Relaxed point defects in Zr3AlC (Cmcm)

Each is one defect in a periodic cell, named by the atoms that it adds and removes. Nearby atoms may have rearranged, and its site needn't be the most stable one. Unless it was free, the lattice is the bulk crystal's, which may come from another functional.

Cu in place of one Zr atom (Al12C12CuZr35), relaxed in r2SCAN:
60
Lattice="-10.2271 0 0 5.1135 5.8357 9.1504 0 23.343 18.3009" pbc="T T T"
C 0 0.011 0.015
Al -5.114 2.922 2.295
Zr -6.842 4.325 4.17
Zr -3.385 4.325 4.17
Zr 0 4.353 4.299
C -8.517 5.837 4.602
C -5.114 5.813 4.569
C -1.71 5.837 4.602
Zr -5.114 5.328 6.865
Zr -1.721 5.329 6.888
Zr 1.721 5.329 6.888
Zr -6.798 7.345 8.763
Zr -3.429 7.345 8.763
Zr 0 7.345 8.757
C -1.707 5.859 9.167
C 1.707 5.859 9.167
C 0 11.644 9.15
Cu -5.114 10.278 9.395
Zr -1.711 10.157 9.523
Zr 1.711 10.157 9.523
Al -3.581 8.827 11.389
Al 3.581 8.827 11.389
Zr -6.781 12.109 11.424
Zr -3.446 12.109 11.424
Zr 0 12.162 11.434
Al -8.493 14.536 11.438
Al -5.114 14.538 11.43
Al -1.734 14.536 11.438
Zr -6.816 16.021 13.34
Zr -3.411 16.021 13.34
Zr 0 16.036 13.315
C -5.114 17.505 13.743
Zr -1.703 13.146 14.099
Zr 1.703 13.146 14.099
Zr -5.114 13.161 14.121
Al -3.373 14.598 16.005
Al 0 14.606 15.986
Al 3.373 14.598 16.005
Zr -5.114 16.97 16.012
Zr -1.687 16.972 16.016
Zr 1.687 16.972 16.016
Al -5.114 20.445 16.051
Zr 0 18.922 17.931
Zr -6.813 18.986 17.919
Zr -3.414 18.986 17.919
C -1.703 17.506 18.294
C 1.703 17.506 18.294
Zr -5.114 21.877 18.724
Zr -1.708 21.864 18.689
Zr 1.708 21.864 18.689
Zr 0 23.803 20.609
Zr -6.879 23.935 20.592
Zr -3.348 23.935 20.592
C -3.409 23.344 22.875
C 3.409 23.344 22.875
Zr -5.114 24.843 23.262
Zr -1.698 24.838 23.272
Zr 1.698 24.838 23.272
Al -3.417 26.276 25.173
Al 3.417 26.276 25.173

Cu in place of one Al atom (Al11C12CuZr36), relaxed in r2SCAN:
60
Lattice="-10.2271 0 0 5.1135 5.8357 9.1504 0 23.343 18.3009" pbc="T T T"
Al -8.512 2.912 2.288
Al -5.114 2.905 2.288
Al -1.715 2.912 2.288
Zr -6.824 4.347 4.194
Zr -3.403 4.347 4.194
Zr 0 4.351 4.182
C -5.114 5.83 4.579
Zr -5.114 5.32 6.872
Zr -1.704 5.319 6.864
Zr 1.704 5.319 6.864
Zr -6.822 7.319 8.764
Zr -3.405 7.319 8.764
Zr 0 7.32 8.76
C 0 11.666 9.147
Zr -5.114 10.187 9.543
Zr -1.711 10.183 9.532
Zr 1.711 10.183 9.532
Zr -6.782 12.234 11.438
Zr -3.445 12.234 11.438
Zr 0 12.154 11.438
Al -8.58 14.561 11.438
Cu -5.114 14.572 11.438
Al -1.647 14.561 11.438
Zr -6.791 16.002 13.282
Zr -3.436 16.002 13.282
Zr 0 16.016 13.357
C -3.411 11.684 13.721
C 3.411 11.684 13.721
C -8.514 17.495 13.722
C -1.713 17.495 13.722
Zr -5.114 13.165 14.118
Zr -1.706 13.158 14.115
Zr 1.706 13.158 14.115
Al -3.405 14.612 16.011
Al 0 14.602 16.022
Al 3.405 14.612 16.011
Zr -5.114 16.991 16.004
Zr -1.704 16.991 16.012
Zr 1.704 16.991 16.012
Zr -6.819 18.994 17.912
Zr -3.408 18.994 17.912
Zr 0 19.001 17.909
C -1.702 17.519 18.306
C 1.702 17.519 18.306
C -6.827 23.331 18.305
C -3.401 23.331 18.305
C 0 23.342 18.311
Zr -1.677 21.838 18.745
Zr 1.677 21.838 18.745
Zr -5.114 21.852 18.67
Zr -6.824 23.851 20.588
Zr -3.403 23.851 20.588
Zr 0 23.898 20.588
C 0 23.342 22.866
Zr -5.114 24.828 23.266
Zr -1.709 24.827 23.262
Zr 1.709 24.827 23.262
Al -3.405 26.284 25.166
Al 0 26.273 25.155
Al 3.405 26.284 25.166

Cu in place of one C atom (Al12C11CuZr36), relaxed in r2SCAN:
60
Lattice="-10.2271 0 0 5.1135 5.8357 9.1504 0 23.343 18.3009" pbc="T T T"
C -6.773 0 0
C -3.454 0 0
Cu 0 0 0
Al -8.525 2.917 2.298
Al -5.114 2.894 2.284
Al -1.703 2.917 2.298
Zr -6.832 4.346 4.182
Zr -3.395 4.346 4.182
Zr 0 4.339 4.195
Zr -5.114 5.293 6.71
Zr -1.709 5.319 6.851
Zr 1.709 5.319 6.851
Al -5.114 8.713 6.894
Zr 0 7.33 8.746
Zr -3.2 7.437 8.753
Zr 3.2 7.437 8.753
C -6.814 11.671 9.15
C -3.413 11.671 9.15
C 0 11.671 9.15
Zr -5.114 10.171 9.537
Zr -1.714 10.181 9.532
Zr 1.714 10.181 9.532
Zr 0 12.145 11.43
Zr -6.803 12.208 11.434
Zr -3.425 12.208 11.434
Al -8.578 14.544 11.48
Al -1.649 14.544 11.48
Zr -6.831 16.008 13.351
Zr -3.396 16.008 13.351
Zr 0 16.023 13.357
C -3.414 11.678 13.714
C 0 11.677 13.682
C 3.414 11.678 13.714
C -8.527 17.501 13.737
C -1.7 17.501 13.737
C -5.114 17.502 13.769
Zr -5.114 13.156 14.095
Zr -1.717 13.171 14.1
Zr 1.717 13.171 14.1
Al -3.465 14.635 15.971
Al 3.465 14.635 15.971
Zr -5.114 17.034 16.021
Zr -1.689 16.97 16.018
Zr 1.689 16.97 16.018
Zr -6.828 18.998 17.919
Zr -3.399 18.998 17.919
Zr 0 19.007 17.914
Zr -8.314 21.742 18.698
Zr -1.913 21.742 18.698
Zr -5.114 21.849 18.705
Al 0 20.466 20.557
Zr -6.823 23.86 20.6
Zr -3.405 23.86 20.6
Zr 0 23.886 20.742
Zr -5.114 24.84 23.257
Zr -1.718 24.833 23.27
Zr 1.718 24.833 23.27
Al -3.411 26.262 25.153
Al 0 26.285 25.167
Al 3.411 26.262 25.153

Ge in place of one Zr atom (Al12C12GeZr35), relaxed in r2SCAN:
60
Lattice="-10.2271 0 0 5.1135 5.8357 9.1504 0 23.343 18.3009" pbc="T T T"
C -6.857 0.015 0.014
C -3.37 0.015 0.014
Al -8.726 2.888 2.288
Al -5.114 2.879 2.288
Al -1.501 2.888 2.288
Zr -6.853 4.328 4.155
Zr -3.374 4.328 4.155
Zr 0 4.417 4.231
C -5.114 5.811 4.557
Zr -5.114 5.261 6.802
Zr -1.686 5.352 6.868
Zr 1.686 5.352 6.868
Al -8.462 8.763 6.872
Al -1.766 8.763 6.872
Zr -6.772 7.314 8.776
Zr -3.455 7.314 8.776
Zr 0 7.35 8.768
C -5.114 5.797 9.056
C 0 11.647 9.168
Zr -5.114 10.253 9.495
Zr -1.739 10.164 9.571
Zr 1.739 10.164 9.571
Zr -6.842 12.223 11.438
Zr -3.385 12.223 11.438
Zr 0 12.169 11.438
Al -5.114 14.515 11.438
Al -8.562 14.583 11.438
Al -1.665 14.583 11.438
Zr -6.804 16.007 13.335
Zr -3.423 16.007 13.335
Zr 0 16.06 13.322
C -3.397 11.701 13.726
C 3.397 11.701 13.726
C -5.114 17.469 13.82
Zr -5.114 13.212 14.119
Zr -1.689 13.16 14.109
Zr 1.689 13.16 14.109
Al 0 14.624 16.009
Zr -1.686 17.024 16.008
Zr 1.686 17.024 16.008
Zr -5.114 16.932 16.074
Zr -6.802 18.996 17.918
Zr -3.425 18.996 17.918
Zr 0 19.048 17.907
C -1.717 17.536 18.301
C 1.717 17.536 18.301
Zr -1.691 21.842 18.692
Zr 1.691 21.842 18.692
Zr -5.114 21.895 18.704
Ge 0 23.542 20.588
Zr -6.855 23.893 20.588
Zr -3.372 23.893 20.588
C -3.37 23.358 22.862
C 3.37 23.358 22.862
Zr -1.658 24.822 23.251
Zr 1.658 24.822 23.251
Zr -5.114 24.857 23.258
Al -3.348 26.27 25.154
Al 0 26.296 25.168
Al 3.348 26.27 25.154

Ge in place of one Al atom (Al11C12GeZr36), relaxed in r2SCAN:
60
Lattice="-10.2271 0 0 5.1135 5.8357 9.1504 0 23.343 18.3009" pbc="T T T"
C -6.823 -0.001 -0.001
C -3.404 -0.001 -0.001
Al -8.523 2.905 2.288
Al -5.114 2.914 2.288
Al -1.704 2.905 2.288
Zr -6.827 4.342 4.195
Zr -3.4 4.342 4.195
Zr 0 4.364 4.174
C -5.114 5.816 4.586
Zr -5.114 5.297 6.879
Zr -1.707 5.329 6.86
Zr 1.707 5.329 6.86
Al -5.114 8.776 6.882
Zr -6.816 7.317 8.768
Zr -3.411 7.317 8.768
Zr 0 7.332 8.761
C 0 11.652 9.14
Zr -1.714 10.177 9.53
Zr 1.714 10.177 9.53
Zr -5.114 10.2 9.552
Zr 0 12.134 11.438
Zr -6.835 12.24 11.438
Zr -3.392 12.24 11.438
Ge -5.114 14.541 11.438
Al -8.642 14.573 11.438
Al -1.585 14.573 11.438
Zr -6.819 16.001 13.295
Zr -3.408 16.001 13.295
Zr 0 16.028 13.372
C -3.409 11.687 13.718
C 3.409 11.687 13.718
C -8.517 17.506 13.727
C -1.71 17.506 13.727
Zr -5.114 13.181 14.088
Zr -1.686 13.155 14.12
Zr 1.686 13.155 14.12
Al -3.4 14.597 15.999
Al 3.4 14.597 15.999
Zr -5.114 16.969 15.997
Zr -1.707 17.001 16.017
Zr 1.707 17.001 16.017
Al -8.513 20.433 16.028
Al -1.714 20.433 16.028
Zr -6.8 18.991 17.907
Zr -3.427 18.991 17.907
Zr 0 19.016 17.939
C -1.704 17.523 18.309
C 1.704 17.523 18.309
C 0 23.327 18.318
Zr -1.706 21.836 18.731
Zr 1.706 21.836 18.731
Zr -5.114 21.864 18.655
Zr -6.82 23.861 20.588
Zr -3.407 23.861 20.588
Zr 0 23.889 20.588
C 0 23.327 22.859
Zr -5.114 24.839 23.265
Zr -1.703 24.824 23.258
Zr 1.703 24.824 23.258
Al 0 26.283 25.145

Ge in place of one C atom (Al12C11GeZr36), relaxed in r2SCAN:
60
Lattice="-10.2271 0 0 5.1135 5.8357 9.1504 0 23.343 18.3009" pbc="T T T"
C -6.782 0 0
C -3.445 0 0
Ge 0 0 0
Al -8.508 2.913 2.292
Al -5.114 2.898 2.28
Al -1.719 2.913 2.292
Zr -6.837 4.341 4.167
Zr -3.391 4.341 4.167
Zr 0 4.326 4.186
Zr -5.114 5.258 6.654
Zr -1.691 5.31 6.846
Zr 1.691 5.31 6.846
Al -5.114 8.717 6.881
Zr 0 7.331 8.742
Zr -3.2 7.45 8.729
Zr 3.2 7.45 8.729
C -6.81 11.671 9.15
C -3.417 11.671 9.15
C 0 11.671 9.15
Zr -1.709 10.184 9.53
Zr 1.709 10.184 9.53
Zr -5.114 10.174 9.552
Zr 0 12.15 11.42
Zr -6.806 12.209 11.431
Zr -3.421 12.209 11.431
Al -8.59 14.537 11.487
Al -1.637 14.537 11.487
Zr -6.833 16.021 13.344
Zr -3.394 16.021 13.344
Zr 0 16.034 13.36
C -3.415 11.671 13.711
C 0 11.682 13.653
C 3.415 11.671 13.711
C -8.528 17.508 13.74
C -1.699 17.508 13.74
C -5.114 17.496 13.798
Zr -5.114 13.145 14.091
Zr -1.72 13.158 14.108
Zr 1.72 13.158 14.108
Al -3.476 14.642 15.964
Al 3.476 14.642 15.964
Zr -5.114 17.029 16.031
Zr -1.692 16.97 16.021
Zr 1.692 16.97 16.021
Zr -6.823 18.995 17.921
Zr -3.404 18.995 17.921
Zr 0 19.005 17.9
Zr -8.313 21.728 18.722
Zr -1.914 21.728 18.722
Zr -5.114 21.848 18.709
Al 0 20.461 20.571
Zr -6.805 23.868 20.605
Zr -3.422 23.868 20.605
Zr 0 23.921 20.797
Zr -1.723 24.838 23.284
Zr 1.723 24.838 23.284
Zr -5.114 24.852 23.265
Al -3.395 26.266 25.159
Al 0 26.281 25.171
Al 3.395 26.266 25.159

Nb in place of one Zr atom (Al12C12NbZr35), relaxed in r2SCAN:
60
Lattice="-10.2271 0 0 5.1135 5.8357 9.1504 0 23.343 18.3009" pbc="T T T"
Al -5.114 2.915 2.288
Zr -6.825 4.338 4.192
Zr -3.402 4.338 4.192
Zr 0 4.345 4.199
C -8.52 5.839 4.578
C -5.114 5.831 4.584
C -1.708 5.839 4.578
Zr -5.114 5.315 6.869
Zr -1.7 5.325 6.866
Zr 1.7 5.325 6.866
Al -5.114 8.799 6.905
Zr -6.81 7.343 8.772
Zr -3.418 7.343 8.772
Zr 0 7.336 8.768
C -5.114 5.842 9.151
C -1.708 5.84 9.151
C 1.708 5.84 9.151
C -6.778 11.635 9.155
C -3.449 11.635 9.155
C 0 11.653 9.153
Nb -5.114 10.245 9.506
Zr -1.717 10.163 9.531
Zr 1.717 10.163 9.531
Al -3.48 8.785 11.401
Al 3.48 8.785 11.401
Zr -6.81 12.162 11.446
Zr -3.418 12.162 11.446
Zr 0 12.162 11.44
Al -8.526 14.556 11.437
Al -5.114 14.568 11.434
Al -1.701 14.556 11.437
Zr -6.819 16.02 13.332
Zr -3.409 16.02 13.332
Zr 0 16.027 13.329
C -5.114 17.507 13.725
Zr -5.114 13.165 14.106
Zr -1.699 13.161 14.121
Zr 1.699 13.161 14.121
Al -3.41 14.598 16.005
Al 3.41 14.598 16.005
Zr -5.114 16.991 16.011
Zr -1.692 16.989 16.008
Zr 1.692 16.989 16.008
Al -8.514 20.433 16.021
Al -5.114 20.429 16.032
Al -1.713 20.433 16.021
Zr -3.393 18.968 17.926
Zr 0 18.994 17.918
Zr 3.393 18.968 17.926
Zr -5.114 21.862 18.695
Zr -1.708 21.855 18.688
Zr 1.708 21.855 18.688
Zr -6.834 23.887 20.584
Zr -3.393 23.887 20.584
Zr 0 23.853 20.588
C -3.406 23.347 22.869
C 3.406 23.347 22.869
Zr -5.114 24.84 23.26
Zr -1.703 24.839 23.255
Zr 1.703 24.839 23.255

Nb in place of one Al atom (Al11C12NbZr36), relaxed in r2SCAN:
60
Lattice="-10.2271 0 0 5.1135 5.8357 9.1504 0 23.343 18.3009" pbc="T T T"
Al -8.502 2.915 2.288
Al -5.114 2.891 2.288
Al -1.725 2.915 2.288
Zr -6.806 4.345 4.196
Zr -3.422 4.345 4.196
Zr 0 4.315 4.208
C -8.524 5.803 4.585
C -1.703 5.803 4.585
Zr -1.702 5.319 6.869
Zr 1.702 5.319 6.869
Zr -5.114 5.353 6.857
Zr -6.828 7.334 8.756
Zr -3.399 7.334 8.756
Zr 0 7.322 8.754
C -5.114 5.876 9.139
C -6.816 11.638 9.141
C -3.411 11.638 9.141
C -1.702 5.842 9.154
C 1.702 5.842 9.154
Zr -5.114 10.15 9.518
Zr -1.692 10.181 9.529
Zr 1.692 10.181 9.529
Zr -6.819 12.133 11.438
Zr -3.408 12.133 11.438
Zr 0 12.217 11.438
Nb -5.114 14.486 11.438
Al -8.456 14.561 11.438
Al -1.771 14.561 11.438
Zr -6.793 16.026 13.313
Zr -3.434 16.026 13.313
Zr 0 16.006 13.319
C 0 11.688 13.72
Zr -5.114 13.157 14.073
Zr -1.723 13.166 14.097
Zr 1.723 13.166 14.097
Al -3.415 14.623 16.011
Al 0 14.598 15.993
Al 3.415 14.623 16.011
Zr -5.114 17.024 16.019
Zr -1.702 16.991 16.007
Zr 1.702 16.991 16.007
Al -5.114 20.433 16.033
Zr -6.836 19.002 17.929
Zr -3.391 19.002 17.929
Zr 0 18.993 17.954
C -5.114 17.524 18.306
Zr -5.114 21.841 18.707
Zr -1.68 21.861 18.713
Zr 1.68 21.861 18.713
Zr -6.809 23.872 20.588
Zr -3.419 23.872 20.588
Zr 0 23.902 20.588
C -3.412 23.349 22.873
C 3.412 23.349 22.873
C 0 23.383 22.887
Zr -5.114 24.829 23.273
Zr -1.714 24.841 23.27
Zr 1.714 24.841 23.27
Al -3.415 26.295 25.166
Al 3.415 26.295 25.166

Nb in place of one C atom (Al12C11NbZr36), relaxed in r2SCAN:
60
Lattice="-10.2271 0 0 5.1135 5.8357 9.1504 0 23.343 18.3009" pbc="T T T"
C -6.736 0 0
C -3.491 0 0
Nb 0 0 0
Al -5.114 2.87 2.28
Zr -6.829 4.348 4.16
Zr -3.398 4.348 4.16
Zr 0 4.336 4.19
Zr -5.114 5.178 6.62
Zr -1.73 5.319 6.839
Zr 1.73 5.319 6.839
Al -5.114 8.728 6.897
Zr 0 7.337 8.735
Zr -3.171 7.467 8.764
Zr 3.171 7.467 8.764
C -6.807 11.671 9.15
C -3.42 11.671 9.15
C 0 11.671 9.15
Zr -5.114 10.163 9.541
Zr -1.712 10.183 9.538
Zr 1.712 10.183 9.538
Zr -6.803 12.214 11.428
Zr -3.424 12.214 11.428
Zr 0 12.184 11.411
Al -3.383 8.778 11.453
Al 3.383 8.778 11.453
Al -8.571 14.538 11.498
Al -1.656 14.538 11.498
Zr -6.817 16.016 13.337
Zr -3.41 16.016 13.337
Zr 0 16.029 13.36
C 0 11.7 13.633
C -3.413 11.68 13.71
C 3.413 11.68 13.71
C -8.527 17.499 13.741
C -1.7 17.499 13.741
C -5.114 17.479 13.819
Zr -5.114 13.15 14.092
Zr -1.704 13.163 14.114
Zr 1.704 13.163 14.114
Al -3.458 14.641 15.953
Al 3.458 14.641 15.953
Zr -5.114 16.995 16.041
Zr -1.69 16.965 16.023
Zr 1.69 16.965 16.023
Al -8.496 20.401 15.999
Al -1.731 20.401 15.999
Zr -6.825 18.996 17.914
Zr -3.402 18.996 17.914
Zr 0 19.016 17.91
Zr -8.284 21.711 18.687
Zr -1.943 21.711 18.687
Zr -5.114 21.842 18.717
Al 0 20.45 20.554
Zr -6.843 23.86 20.612
Zr -3.384 23.86 20.612
Zr 0 24.001 20.831
Zr -5.114 24.843 23.261
Zr -1.716 24.831 23.292
Zr 1.716 24.831 23.292
Al 0 26.309 25.171

Fe in place of one Zr atom (Al12C12FeZr35, net moment 2.3 μB), relaxed in r2SCAN:
60
Lattice="-10.2271 0 0 5.1135 5.8357 9.1504 0 23.343 18.3009" pbc="T T T"
C 0 0.011 0.012
Zr -6.839 4.328 4.174
Zr -3.388 4.328 4.174
Zr 0 4.347 4.282
C -8.518 5.838 4.595
C -5.114 5.817 4.574
C -1.71 5.838 4.595
Zr -5.114 5.323 6.867
Zr -1.71 5.329 6.882
Zr 1.71 5.329 6.882
Zr -6.801 7.346 8.771
Zr -3.426 7.346 8.771
Zr 0 7.345 8.76
C -6.776 11.635 9.149
C -3.452 11.635 9.149
C -1.709 5.854 9.162
C 1.709 5.854 9.162
C 0 11.637 9.151
Fe -5.114 10.352 9.423
Zr -1.73 10.151 9.526
Zr 1.73 10.151 9.526
Al -3.579 8.828 11.377
Al 0 8.758 11.44
Al 3.579 8.828 11.377
Zr -6.782 12.124 11.433
Zr -3.445 12.124 11.433
Zr 0 12.153 11.433
Al -8.507 14.535 11.436
Al -1.72 14.535 11.436
Al -5.114 14.55 11.433
Zr -6.82 16.02 13.336
Zr -3.407 16.02 13.336
Zr 0 16.037 13.314
C -5.114 17.502 13.739
Zr -1.702 13.149 14.107
Zr 1.702 13.149 14.107
Zr -5.114 13.164 14.117
Al -3.379 14.597 16.004
Al 0 14.615 16.023
Al 3.379 14.597 16.004
Zr -5.114 16.972 16.015
Zr -1.674 16.976 16.012
Zr 1.674 16.976 16.012
Al -5.114 20.432 16.056
Zr -3.395 18.961 17.925
Zr 0 18.962 17.924
Zr 3.395 18.961 17.925
Zr -5.114 21.874 18.718
Zr -1.709 21.859 18.688
Zr 1.709 21.859 18.688
Zr 0 23.811 20.604
Zr -6.869 23.93 20.588
Zr -3.358 23.93 20.588
C -3.407 23.347 22.871
C 3.407 23.347 22.871
Zr -5.114 24.846 23.258
Zr -1.699 24.837 23.265
Zr 1.699 24.837 23.265
Al -3.406 26.274 25.171
Al 3.406 26.274 25.171

Fe in place of one Al atom (Al11C12FeZr36, net moment 1.2 μB), relaxed in r2SCAN:
60
Lattice="-10.2271 0 0 5.1135 5.8357 9.1504 0 23.343 18.3009" pbc="T T T"
Al -8.508 2.905 2.288
Al -5.114 2.897 2.288
Al -1.719 2.905 2.288
Zr 0 4.342 4.187
Zr -6.821 4.351 4.19
Zr -3.406 4.351 4.19
Zr -5.114 5.332 6.863
Zr -1.704 5.321 6.865
Zr 1.704 5.321 6.865
Zr -6.825 7.319 8.762
Zr -3.402 7.319 8.762
Zr 0 7.317 8.76
C -5.114 5.849 9.151
C -6.814 11.671 9.151
C -3.413 11.671 9.151
C 0 11.672 9.153
Zr -5.114 10.178 9.539
Zr -1.707 10.187 9.536
Zr 1.707 10.187 9.536
Zr -6.781 12.223 11.438
Zr -3.446 12.223 11.438
Zr 0 12.186 11.438
Fe -5.114 14.535 11.438
Al -8.529 14.563 11.438
Al -1.698 14.563 11.438
Zr -6.78 16.001 13.283
Zr -3.447 16.001 13.283
Zr 0 16.007 13.343
C -3.413 11.671 13.725
C 0 11.672 13.723
C 3.413 11.671 13.725
C -8.518 17.498 13.722
C -1.709 17.498 13.722
Zr -5.114 13.176 14.085
Zr -1.708 13.162 14.113
Zr 1.708 13.162 14.113
Al -3.411 14.616 16.013
Al 0 14.604 16.016
Al 3.411 14.616 16.013
Zr -5.114 17.003 16.013
Zr -1.704 16.992 16.011
Zr 1.704 16.992 16.011
Zr -6.821 18.998 17.913
Zr -3.406 18.998 17.913
Zr 0 19.012 17.942
C -6.822 23.334 18.305
C -3.405 23.334 18.305
Zr -5.114 21.843 18.683
Zr -1.666 21.836 18.744
Zr 1.666 21.836 18.744
Zr -6.819 23.852 20.588
Zr -3.408 23.852 20.588
Zr 0 23.892 20.588
C 0 23.356 22.876
Zr -5.114 24.824 23.266
Zr -1.711 24.826 23.264
Zr 1.711 24.826 23.264
Al -3.411 26.288 25.164
Al 0 26.275 25.161
Al 3.411 26.288 25.164

Fe in place of one C atom (Al12C11FeZr36), relaxed in r2SCAN:
60
Lattice="-10.2271 0 0 5.1135 5.8357 9.1504 0 23.343 18.3009" pbc="T T T"
C -6.762 0 0
C -3.465 0 0
Fe 0 0 0
Al -8.497 2.924 2.309
Al -5.114 2.9 2.295
Al -1.73 2.924 2.309
Zr 0 4.341 4.193
Zr -6.825 4.356 4.195
Zr -3.402 4.356 4.195
Zr -5.114 5.285 6.781
Zr -1.679 5.325 6.844
Zr 1.679 5.325 6.844
Al -5.114 8.74 6.875
Zr 0 7.335 8.75
Zr -3.26 7.393 8.774
Zr 3.26 7.393 8.774
C -6.811 11.671 9.15
C -3.416 11.671 9.15
C 0 11.671 9.15
Zr -5.114 10.172 9.547
Zr -1.717 10.181 9.536
Zr 1.717 10.181 9.536
Zr -6.801 12.206 11.435
Zr -3.426 12.206 11.435
Zr 0 12.171 11.427
Al -8.549 14.556 11.467
Al -1.678 14.556 11.467
Zr -6.821 16.007 13.35
Zr -3.406 16.007 13.35
Zr 0 16.02 13.348
C -3.409 11.682 13.715
C 0 11.681 13.696
C 3.409 11.682 13.715
C -8.523 17.497 13.736
C -1.705 17.497 13.736
C -5.114 17.498 13.755
Zr -5.114 13.158 14.103
Zr -1.708 13.172 14.102
Zr 1.708 13.172 14.102
Al -3.435 14.623 15.984
Al 3.435 14.623 15.984
Zr -5.114 17.008 16.024
Zr -1.687 16.973 16.016
Zr 1.687 16.973 16.016
Zr -6.831 18.998 17.916
Zr -3.396 18.998 17.916
Zr 0 19.007 17.904
Zr -8.373 21.786 18.677
Zr -5.114 21.843 18.701
Zr -1.854 21.786 18.677
Al 0 20.439 20.576
Zr -6.793 23.853 20.608
Zr -3.434 23.853 20.608
Zr 0 23.894 20.67
Zr -5.114 24.837 23.258
Zr -1.712 24.822 23.257
Zr 1.712 24.822 23.257
Al -3.384 26.255 25.142
Al 3.384 26.255 25.142
Al 0 26.279 25.157

Ta in place of one Zr atom (Al12C12TaZr35), relaxed in r2SCAN:
60
Lattice="-10.2271 0 0 5.1135 5.8357 9.1504 0 23.343 18.3009" pbc="T T T"
Al -5.114 2.916 2.288
Zr -6.825 4.339 4.191
Zr -3.402 4.339 4.191
Zr 0 4.346 4.201
C -8.519 5.84 4.579
C -5.114 5.832 4.585
C -1.708 5.84 4.579
Zr -5.114 5.313 6.87
Zr -1.699 5.325 6.867
Zr 1.699 5.325 6.867
Al -5.114 8.804 6.912
Zr -6.809 7.345 8.773
Zr -3.418 7.345 8.773
Zr 0 7.336 8.768
C -5.114 5.843 9.152
C -1.708 5.84 9.152
C 1.708 5.84 9.152
C -6.763 11.623 9.156
C -3.464 11.623 9.156
C 0 11.651 9.154
Zr -1.721 10.16 9.531
Zr 1.721 10.16 9.531
Ta -5.114 10.253 9.497
Al -3.486 8.788 11.397
Al 3.486 8.788 11.397
Zr -6.804 12.161 11.446
Zr -3.423 12.161 11.446
Zr 0 12.161 11.44
Al -8.524 14.554 11.438
Al -5.114 14.57 11.434
Al -1.703 14.554 11.438
Zr -6.819 16.02 13.332
Zr -3.409 16.02 13.332
Zr 0 16.028 13.328
C -5.114 17.507 13.726
Zr -5.114 13.166 14.108
Zr -1.699 13.162 14.124
Zr 1.699 13.162 14.124
Al -3.409 14.599 16.006
Al 3.409 14.599 16.006
Zr -5.114 16.991 16.013
Zr -1.691 16.989 16.004
Zr 1.691 16.989 16.004
Al -8.511 20.433 16.02
Al -5.114 20.426 16.035
Al -1.716 20.433 16.02
Zr -3.389 18.962 17.928
Zr 0 19.004 17.914
Zr 3.389 18.962 17.928
Zr -5.114 21.861 18.696
Zr -1.708 21.854 18.687
Zr 1.708 21.854 18.687
Zr 0 23.849 20.588
Zr -6.836 23.89 20.583
Zr -3.391 23.89 20.583
C -3.406 23.349 22.867
C 3.406 23.349 22.867
Zr -5.114 24.842 23.258
Zr -1.702 24.84 23.253
Zr 1.702 24.84 23.253

Ta in place of one Al atom (Al11C12TaZr36), relaxed in r2SCAN:
60
Lattice="-10.2271 0 0 5.1135 5.8357 9.1504 0 23.343 18.3009" pbc="T T T"
Al -8.506 2.909 2.288
Al -5.114 2.889 2.288
Al -1.721 2.909 2.288
Zr -6.806 4.348 4.193
Zr -3.421 4.348 4.193
Zr 0 4.316 4.209
C -8.525 5.801 4.587
C -1.702 5.801 4.587
Zr -1.703 5.318 6.87
Zr 1.703 5.318 6.87
Zr -5.114 5.354 6.854
Zr -6.827 7.332 8.758
Zr -3.4 7.332 8.758
Zr 0 7.32 8.756
C -5.114 5.876 9.135
C -6.816 11.637 9.139
C -3.411 11.637 9.139
C -1.701 5.842 9.154
C 1.701 5.842 9.154
Zr -5.114 10.152 9.517
Zr -1.693 10.184 9.533
Zr 1.693 10.184 9.533
Zr -6.812 12.138 11.438
Zr -3.415 12.138 11.438
Zr 0 12.23 11.438
Ta -5.114 14.507 11.438
Al -8.443 14.567 11.438
Al -1.784 14.567 11.438
Zr -6.794 16.021 13.327
Zr -3.433 16.021 13.327
Zr 0 16.003 13.317
C 0 11.691 13.718
Zr -5.114 13.16 14.078
Zr -1.726 13.168 14.097
Zr 1.726 13.168 14.097
Al -3.415 14.622 16.018
Al 0 14.596 15.992
Al 3.415 14.622 16.018
Zr -5.114 17.025 16.023
Zr -1.703 16.99 16.006
Zr 1.703 16.99 16.006
Al -5.114 20.432 16.035
Zr -3.388 19.004 17.93
Zr 0 18.996 17.949
Zr 3.388 19.004 17.93
C -5.114 17.527 18.309
Zr -5.114 21.839 18.709
Zr -1.68 21.857 18.7
Zr 1.68 21.857 18.7
Zr -6.806 23.868 20.588
Zr -3.421 23.868 20.588
Zr 0 23.881 20.588
C -3.413 23.349 22.872
C 3.413 23.349 22.872
C 0 23.383 22.892
Zr -5.114 24.828 23.27
Zr -1.713 24.84 23.268
Zr 1.713 24.84 23.268
Al -3.415 26.294 25.159
Al 3.415 26.294 25.159
